Relaxed structures: Y on ZnTe(001)

The contact is strained to fit the semiconductor's face, in one or more orientations, and the learned potential PET-MAD chose the terminations. DFT then relaxed each cell, with the semiconductor's middle held.

A periodic cell with two interfaces (Te26Y23Zn20), relaxed in r2SCAN:
69
Lattice="4.3237 4.3237 0 -8.6474 4.3237 0 4.109 -2.5591 36.0022" pbc="T T T"
Zn -2.162 2.162 0.764
Zn 2.162 2.162 0.764
Zn -2.162 6.486 0.764
Te -6.486 4.324 2.293
Te -2.162 4.324 2.293
Te 2.162 4.324 2.293
Zn 0 0 3.822
Zn -4.324 4.324 3.822
Zn 0 4.324 3.822
Te -4.324 2.162 5.35
Te 0 2.162 5.35
Te -4.324 6.486 5.35
Zn -2.121 2.044 6.928
Zn -2.181 6.48 6.879
Zn 2.053 2.278 7.113
Zn 3.316 4.295 7.894
Zn 0.97 4.356 8.268
Te -7.123 4.284 8.424
Te -1.647 4.436 8.51
Zn -2.825 2.18 9.399
Te 2.421 2.888 11.275
Y 0.885 0.157 11.456
Y 0.138 4.942 11.488
Te -1.328 2.214 11.705
Te -4.791 3.613 12.032
Te -2.821 5.905 12.227
Y 3.375 1.931 14.106
Y -2.45 3.517 14.217
Te 0.337 0.477 14.605
Te 0.569 4.624 14.691
Y -1.607 7.054 14.689
Y 1.178 2.372 17.029
Y -2.06 1.363 17.2
Y -4.407 4.312 17.176
Y 4.977 3.331 17.405
Y -1.094 5.066 17.419
Y 3.181 1.789 19.925
Y 0.755 4.327 20.144
Y -2.752 3.52 20.164
Y -1.718 7.037 20.292
Y -0.151 0.889 20.362
Zn 5.024 1.613 21.969
Y 1.742 2.396 23.07
Y -1.216 4.62 23.062
Y -2.348 1.504 23.204
Y 3.81 -0.409 23.429
Y 4.615 3.773 23.604
Te -0.177 1.868 25.56
Te -0.366 6.076 25.644
Te 4.006 1.727 25.746
Y -2.434 3.787 26.632
Y 2.01 4.076 26.632
Y 1.908 -0.323 26.79
Zn -3.264 1.753 28.526
Te 4.09 -0.243 29.094
Te -0.242 3.777 29.058
Te 4.123 3.931 29.069
Zn 1.947 -0.397 30.652
Zn -2.377 3.926 30.652
Zn 1.947 3.926 30.652
Te -2.377 1.765 32.181
Te 1.947 1.765 32.181
Te 6.271 1.765 32.181
Zn -0.215 1.765 33.709
Zn 4.109 1.765 33.709
Zn -0.215 6.088 33.709
Te 4.109 -0.397 35.238
Te -0.215 3.926 35.238
Te 4.109 3.926 35.238
